Relaxed surfaces of Pd3P (Pnma)

Miller indices refer to the conventional cell with roughly a = 6.0 Å, b = 7.5 Å, c = 5.2 Å. A slab's termination, or an adsorbate's site, needn't be the most stable one. Unless it was free, the lattice is the bulk crystal's, which may come from another functional.

A (101) slab (12 P and 36 Pd atoms), relaxed in r2SCAN:
48
Lattice="7.4547 0 0 0 7.9727 0 0 0 25.3048" pbc="T T F"
Pd 5.591 3.54 7.268
Pd 4.106 1.187 7.491
Pd 7.076 1.187 7.491
Pd 1.864 7.537 7.615
P 1.864 5.378 8.14
P 1.864 1.744 8.331
Pd 4.191 6.311 8.689
Pd 6.991 6.311 8.689
Pd 0.489 3.641 8.763
Pd 3.239 3.641 8.763
P 5.591 0.265 8.901
P 5.591 4.533 9.244
Pd 5.591 2.335 10.031
Pd 0.509 0.831 10.11
Pd 3.218 0.831 10.11
Pd 1.864 6.196 10.31
Pd 5.591 7.377 11.071
Pd 1.864 3.133 11.311
Pd 4.21 4.71 11.289
Pd 6.972 4.71 11.289
P 1.864 0.933 12.049
P 1.864 5.19 12.367
Pd 4.195 1.917 12.614
Pd 6.987 1.917 12.614
Pd 0.468 7.141 12.691
Pd 3.259 7.141 12.691
P 5.591 3.868 12.938
P 5.591 0.153 13.256
Pd 0.483 4.348 14.015
Pd 3.245 4.348 14.015
Pd 5.591 5.925 13.994
Pd 1.864 1.681 14.234
Pd 5.591 2.862 14.995
Pd 4.236 0.254 15.195
Pd 6.946 0.254 15.195
Pd 1.864 6.723 15.274
P 1.864 4.525 16.061
P 1.864 0.82 16.404
Pd 4.216 5.417 16.541
Pd 6.966 5.417 16.541
Pd 0.463 2.747 16.616
Pd 3.264 2.747 16.616
P 5.591 7.314 16.973
P 5.591 3.68 17.164
Pd 5.591 1.521 17.69
Pd 0.378 7.871 17.813
Pd 3.349 7.871 17.813
Pd 1.864 5.518 18.037

A (110) slab (12 P and 36 Pd atoms), relaxed in r2SCAN:
48
Lattice="5.2112 0 0 0 9.5906 0 0 0 27.3205" pbc="T T F"
Pd 1.856 8.025 7.335
P 0.232 0.065 7.352
Pd 0.694 2.314 7.843
Pd 0.714 5.309 7.88
Pd 3.341 0.76 7.962
Pd 3.389 3.759 7.979
P 2.877 5.971 8.08
Pd 4.424 7.743 8.48
P 2.325 2.156 9.474
Pd 0.997 0.132 9.57
Pd 1.953 7.098 10.016
Pd 1.624 4.215 10.217
Pd 4.231 5.479 10.157
Pd 4.469 2.507 10.272
P 5.043 7.563 10.741
Pd 3.598 9.465 10.781
Pd 1.803 1.913 11.769
P 0.172 3.761 11.978
Pd 0.831 5.976 12.42
Pd 0.708 8.93 12.402
Pd 3.437 7.311 12.53
Pd 3.264 4.371 12.642
P 2.856 9.513 12.983
Pd 4.398 1.771 13.113
Pd 0.814 3.823 14.208
P 2.355 5.672 14.338
Pd 1.947 1.224 14.678
Pd 1.774 7.874 14.79
Pd 4.503 6.255 14.919
Pd 4.38 9.208 14.901
P 5.039 1.833 15.343
Pd 3.408 3.681 15.551
Pd 1.614 5.72 16.539
P 0.168 7.622 16.58
Pd 0.742 3.087 17.049
Pd 3.587 1.38 17.104
Pd 0.98 0.115 17.164
Pd 3.258 8.086 17.305
P 2.886 3.438 17.847
Pd 4.215 5.462 17.75
Pd 0.787 7.442 18.841
P 2.334 9.214 19.24
Pd 1.822 1.835 19.341
Pd 4.497 0.285 19.44
Pd 1.87 4.834 19.358
Pd 4.517 3.28 19.478
P 4.979 5.529 19.969
Pd 3.355 7.16 19.985

A (111) slab (12 P and 36 Pd atoms), relaxed in r2SCAN:
48
Lattice="7.9727 0 0 3.4061 8.4337 0 0 0 24.3622" pbc="T T F"
Pd 1.756 0.682 7.438
Pd 6.967 3.877 7.512
Pd 5.007 6.366 7.639
P 7.768 1.793 7.957
Pd 10.697 7.843 8.094
P 3.536 1.796 8.341
Pd 1.724 3.299 8.389
Pd 8.588 5.999 8.481
P 2.863 5.598 8.682
Pd 4.446 3.955 8.898
Pd 5.718 1.444 9.047
P 6.436 5.537 9.145
Pd 6.869 8.017 9.39
Pd 0.722 1.02 10.001
Pd 7.242 3.57 10.222
Pd 4.265 6.581 10.319
Pd 3.32 2.048 10.736
Pd 9.503 7.489 10.74
Pd 1.957 4.711 10.773
Pd 7.032 6.07 11.379
P 4.137 0.073 11.593
Pd 4.829 4.221 11.822
P 7.838 0.031 11.853
Pd 6.043 1.538 11.956
Pd 8.817 2.42 12.406
P 7.022 3.926 12.51
Pd 5.465 8.17 12.54
P 2.751 3.884 12.769
Pd 3.262 6.321 12.983
Pd 3.567 1.909 13.626
Pd 8.763 4.902 13.622
Pd 8.336 7.68 13.589
Pd 6.028 5.81 14.043
Pd 7.618 0.387 14.14
Pd 6.166 2.937 14.362
Pd 3.425 4.374 14.973
P 3.858 6.853 15.217
Pd 1.17 2.513 15.315
Pd 2.442 0.002 15.464
P 7.431 6.793 15.68
Pd 9.679 6.392 15.881
Pd 5.163 0.658 15.973
P 3.351 2.161 16.021
Pd 7.57 4.548 16.268
P 7.093 2.164 16.405
Pd 5.286 6.024 16.723
Pd 7.893 0.08 16.85
Pd 5.132 3.275 16.924

A (010) slab (8 P and 24 Pd atoms), relaxed in r2SCAN:
32
Lattice="5.2112 0 0 0 6.0339 0 0 0 28.2473" pbc="T T F"
Pd 4.376 1.824 7.309
Pd 3.441 4.841 7.309
Pd 1.888 2.772 8.401
Pd 0.718 5.789 8.401
P 2.811 0.654 8.521
P 5.006 3.671 8.521
Pd 4.307 1.995 10.025
Pd 3.51 5.012 10.025
Pd 1.698 0.996 10.81
Pd 0.907 4.013 10.81
P 0.205 2.296 12.232
P 2.4 5.313 12.232
Pd 4.544 0.161 12.34
Pd 3.272 3.178 12.34
Pd 1.771 1.043 13.606
Pd 0.835 4.06 13.606
Pd 4.376 1.974 14.642
Pd 3.44 4.991 14.642
Pd 1.939 2.856 15.908
Pd 0.667 5.873 15.908
P 2.811 0.721 16.015
P 5.006 3.738 16.015
Pd 4.304 2.021 17.437
Pd 3.513 5.038 17.437
Pd 1.701 1.022 18.222
Pd 0.904 4.039 18.222
P 0.205 2.363 19.727
P 2.4 5.38 19.727
Pd 4.493 0.245 19.847
Pd 3.323 3.262 19.847
Pd 1.771 1.193 20.938
Pd 0.835 4.21 20.938

A (031) slab (20 P and 60 Pd atoms), relaxed in r2SCAN:
80
Lattice="6.0339 0 0 0 17.3199 0 0 0 24.5573" pbc="T T F"
P 5.339 6.702 7.341
P 3.712 15.362 7.341
Pd 4.158 2.67 7.513
Pd 4.892 11.33 7.513
Pd 3.249 5.757 7.614
Pd 5.802 14.417 7.614
Pd 3.998 8.508 7.818
Pd 5.052 17.168 7.818
Pd 1.101 1.849 7.856
Pd 1.916 10.509 7.856
Pd 0.193 4.671 8.003
Pd 2.823 13.331 8.003
Pd 1.171 7.683 8.199
Pd 1.846 16.343 8.199
P 2.325 3.795 8.393
P 0.692 12.455 8.393
P 5.34 1.797 9.287
P 3.71 10.457 9.287
Pd 3.16 1.055 9.694
Pd 5.891 9.715 9.694
Pd 5.044 6.578 9.766
Pd 4.007 15.238 9.766
Pd 4.063 3.843 9.99
Pd 4.988 12.503 9.99
Pd 1.963 5.754 10.155
Pd 1.054 14.414 10.155
Pd 0.97 3.044 10.358
Pd 2.908 8.551 10.367
Pd 2.047 11.704 10.358
Pd 0.109 17.211 10.367
P 0.745 7.815 10.679
P 2.272 16.475 10.679
P 3.711 5.831 11.677
P 5.34 14.491 11.677
Pd 4.942 1.875 11.928
Pd 4.109 10.535 11.928
Pd 5.842 5.012 12.055
Pd 3.209 13.672 12.055
Pd 2.027 1.11 12.274
Pd 5.044 7.768 12.283
Pd 0.99 9.77 12.274
Pd 4.007 16.428 12.283
Pd 2.825 3.866 12.502
Pd 0.192 12.526 12.502
Pd 1.925 7.003 12.629
Pd 1.092 15.663 12.629
P 0.694 3.047 12.88
P 2.323 11.707 12.88
P 3.762 1.063 13.878
P 5.289 9.723 13.878
Pd 5.925 0.327 14.19
Pd 3.987 5.834 14.199
Pd 3.126 8.987 14.19
Pd 5.064 14.494 14.199
Pd 4.98 3.124 14.403
Pd 4.071 11.784 14.403
Pd 1.046 5.035 14.567
Pd 1.971 13.695 14.567
Pd 2.027 2.3 14.791
Pd 0.99 10.96 14.791
Pd 0.143 7.823 14.863
Pd 2.874 16.483 14.863
P 2.323 7.081 15.27
P 0.694 15.741 15.27
P 5.342 5.083 16.164
P 3.709 13.743 16.164
Pd 4.188 1.196 16.358
Pd 4.863 9.855 16.358
Pd 3.21 4.207 16.554
Pd 5.84 12.867 16.554
Pd 0.981 0.37 16.739
Pd 4.117 7.029 16.702
Pd 2.035 9.03 16.739
Pd 4.933 15.689 16.702
Pd 0.232 3.121 16.943
Pd 2.785 11.781 16.943
Pd 1.142 6.208 17.044
Pd 1.875 14.868 17.044
P 2.322 2.176 17.217
P 0.695 10.836 17.217

A (201) slab (16 P and 48 Pd atoms), relaxed in r2SCAN:
64
Lattice="7.4547 0 0 0 12.0429 0 0 0 24.3341" pbc="T T F"
Pd 5.591 9.313 7.237
P 1.864 11.704 7.743
P 5.591 2.547 7.797
Pd 4.177 0.558 8.036
Pd 7.005 0.558 8.036
Pd 5.591 4.849 8.106
Pd 4.06 7.192 8.138
Pd 7.122 7.192 8.138
Pd 0.379 3.212 8.466
Pd 3.348 3.212 8.466
Pd 0.493 9.995 8.58
Pd 3.234 9.995 8.58
P 1.864 8.018 8.725
P 5.591 10.915 8.764
Pd 1.864 5.667 8.969
Pd 1.864 1.04 9.542
P 5.591 6.728 9.754
Pd 5.591 2.118 10.081
P 1.864 3.763 10.206
Pd 5.591 9.083 10.168
Pd 4.165 4.975 10.586
Pd 7.017 4.975 10.586
Pd 0.515 7.708 10.737
Pd 3.212 7.708 10.737
Pd 4.189 11.76 10.787
Pd 6.993 11.76 10.787
Pd 1.864 10.265 11.143
Pd 0.476 2.45 11.603
Pd 3.251 2.45 11.603
P 1.864 0.449 11.754
P 5.591 3.622 11.827
Pd 1.864 5.124 12.158
Pd 5.591 6.869 12.176
P 1.864 8.371 12.507
P 5.591 11.544 12.58
Pd 4.203 9.543 12.731
Pd 6.979 9.543 12.731
Pd 5.591 1.728 13.191
Pd 0.461 0.233 13.547
Pd 3.266 0.233 13.547
Pd 4.243 4.285 13.597
Pd 6.939 4.285 13.597
Pd 0.438 7.018 13.748
Pd 3.289 7.018 13.748
P 5.591 8.231 14.128
Pd 1.864 2.91 14.167
Pd 1.864 9.876 14.253
P 1.864 5.265 14.58
Pd 5.591 10.953 14.792
Pd 5.591 6.326 15.365
P 1.864 1.079 15.57
P 5.591 3.975 15.609
Pd 4.22 1.998 15.754
Pd 6.962 1.998 15.754
Pd 4.106 8.782 15.868
Pd 7.076 8.782 15.868
Pd 0.333 4.801 16.196
Pd 3.394 4.801 16.196
Pd 1.864 7.144 16.228
Pd 0.449 11.435 16.298
Pd 3.278 11.435 16.298
P 1.864 9.447 16.537
P 5.591 0.289 16.591
Pd 1.864 2.68 17.097

A (011) slab (12 P and 36 Pd atoms), relaxed in r2SCAN:
48
Lattice="6.0339 0 0 0 9.0955 0 0 0 26.0678" pbc="T T F"
Pd 3.012 3.252 7.476
Pd 0.005 7.799 7.476
Pd 5.189 1.369 7.698
Pd 3.862 5.917 7.698
P 0.8 2.967 7.807
P 2.217 7.515 7.807
Pd 1.884 0.79 8.293
Pd 1.133 5.338 8.293
Pd 5.102 3.73 9.215
Pd 3.949 8.278 9.215
P 3.701 1.691 9.476
P 5.35 6.239 9.476
Pd 1.921 3.119 10.014
Pd 1.096 7.666 10.014
Pd 5.8 1.139 10.447
Pd 3.25 5.687 10.447
Pd 2.864 0.558 11.41
Pd 0.153 5.105 11.41
Pd 4.096 3.037 11.875
Pd 4.954 7.585 11.875
P 2.27 4.484 12.134
P 0.747 9.032 12.134
Pd 1.002 2.506 12.602
Pd 2.015 7.054 12.602
Pd 5.032 0.757 13.466
Pd 4.019 5.304 13.466
P 5.287 3.326 13.934
P 3.764 7.874 13.934
Pd 1.938 0.226 14.193
Pd 1.079 4.773 14.193
Pd 3.17 2.705 14.658
Pd 5.881 7.253 14.658
Pd 0.234 2.123 15.621
Pd 2.783 6.671 15.621
Pd 4.113 0.144 16.054
Pd 4.938 4.692 16.054
P 2.333 1.572 16.592
P 0.684 6.119 16.592
Pd 2.085 4.08 16.853
Pd 0.932 8.628 16.853
Pd 4.15 2.473 17.775
Pd 4.901 7.021 17.775
P 5.234 0.296 18.261
P 3.817 4.844 18.261
Pd 0.845 1.893 18.37
Pd 2.172 6.441 18.37
Pd 3.022 0.011 18.592
Pd 6.029 4.559 18.592

A (121) slab (16 P and 48 Pd atoms), relaxed in r2SCAN:
64
Lattice="7.9727 0 0 -1.1604 10.8531 0 0 0 25.6701" pbc="T T F"
Pd 3.831 9.354 7.412
Pd 5.081 1.177 7.955
Pd -0.396 8.571 7.983
P 1.887 8.28 8.12
Pd 3.533 6.67 8.22
Pd 1.473 10.602 8.193
P 5.41 8.06 8.362
Pd 6.303 5.931 8.682
P 3.081 2.036 8.766
Pd 2.322 4.198 8.963
P 6.833 1.95 9.156
Pd 5.73 10.297 9.395
Pd 4.996 3.387 9.649
Pd 0.947 6.696 9.642
Pd 1.035 1.418 9.721
Pd 3.138 8.784 10.066
Pd -0.268 3.918 10.216
Pd 4.041 0.703 10.479
Pd 0.385 9.369 10.564
Pd 5.878 7.806 10.694
P 5.927 5.32 10.841
Pd 3.744 5.94 10.831
P 1.615 5.08 11.158
Pd 2.634 2.976 11.438
Pd 6.649 1.36 11.467
P 6.366 10.083 11.638
P 2.156 9.944 11.942
Pd -0.358 5.887 12.273
Pd 2.043 7.543 12.331
Pd 1.48 0.495 12.468
Pd 5.214 3.859 12.481
Pd 4.369 9.403 12.586
Pd 0.198 3.092 13.084
Pd 4.247 1.147 13.202
Pd -0.648 8.636 13.189
Pd 2.523 4.952 13.339
Pd 4.925 6.608 13.397
P 2.411 2.551 13.728
P 6.174 2.412 14.032
Pd 7.051 0.282 14.204
Pd 1.933 9.519 14.232
P 2.951 7.415 14.512
Pd 0.823 6.554 14.84
P 6.613 7.174 14.83
Pd 6.661 4.689 14.977
Pd 4.182 3.126 15.106
Pd 1.686 0.939 15.191
Pd 4.834 8.576 15.454
Pd 1.428 3.711 15.604
Pd 4.692 0.224 15.949
Pd 3.62 5.799 16.028
Pd -0.43 9.108 16.021
Pd 6.809 2.198 16.275
P 5.706 10.545 16.514
Pd 2.244 8.297 16.708
P 1.485 10.459 16.904
Pd 6.236 6.564 16.988
P 7.129 4.435 17.308
Pd 3.094 1.893 17.477
Pd 1.034 5.825 17.45
P 2.68 4.215 17.55
Pd 0.646 0.464 17.715
Pd 4.962 3.924 17.687
Pd 0.736 3.141 18.258

A (021) slab (16 P and 48 Pd atoms), relaxed in r2SCAN:
64
Lattice="6.0339 0 0 0 12.8139 0 0 0 26.1636" pbc="T T F"
Pd 3.922 12.342 7.253
P 2.251 1.038 7.76
Pd 0.019 1.325 7.775
P 3.761 7.865 7.808
Pd 1.262 11.589 7.82
Pd 5.082 9.725 7.951
Pd 5.849 6.995 8.272
Pd 1.894 8.944 8.484
Pd 4.984 3.759 8.658
Pd 2.842 5.988 8.813
Pd 1.983 3.126 8.988
P 5.389 12.024 9.014
P 0.702 5.109 9.233
Pd 3.878 1.182 9.476
Pd 3.291 11.131 9.733
Pd 1.126 0.374 10.111
Pd 4.018 8.174 10.222
Pd 0.146 10.26 10.447
P 3.703 3.408 10.597
Pd 1.064 7.466 10.729
Pd 5.03 5.491 10.838
P 2.267 9.515 11.003
Pd 5.85 2.672 11.163
Pd 1.957 4.766 11.284
Pd 4.932 12.446 11.723
Pd 2.9 1.727 12.024
P 5.324 7.705 12.187
Pd 2.062 11.642 12.245
P 0.754 0.932 12.396
Pd 4.067 9.693 12.538
Pd 3.19 6.958 12.737
Pd 1.05 8.964 13.05
Pd 4.067 3.997 13.114
Pd 0.173 6.003 13.427
Pd 1.05 3.268 13.626
P 3.771 12.03 13.767
Pd 5.079 1.319 13.918
P 2.307 5.257 13.977
Pd 5.916 11.235 14.14
Pd 1.915 0.516 14.441
Pd 4.973 8.195 14.88
Pd 2.833 10.29 15.001
P 5.284 3.447 15.161
Pd 2.014 7.47 15.326
Pd 4.081 5.496 15.434
P 0.686 9.553 15.566
Pd 3.163 2.701 15.717
Pd 1.001 4.787 15.941
Pd 4.143 12.587 16.053
Pd 0.274 1.831 16.431
Pd 0.861 11.78 16.688
P 3.719 7.852 16.93
P 2.372 0.938 17.149
Pd 5 9.836 17.175
Pd 5.859 6.974 17.351
Pd 1.967 9.202 17.505
Pd 4.911 4.017 17.68
Pd 2.832 5.966 17.892
Pd 2.065 3.237 18.213
Pd 4.279 1.373 18.343
P 0.744 5.097 18.355
Pd 3.036 11.637 18.388
P 5.268 11.924 18.403
Pd 0.905 0.619 18.91
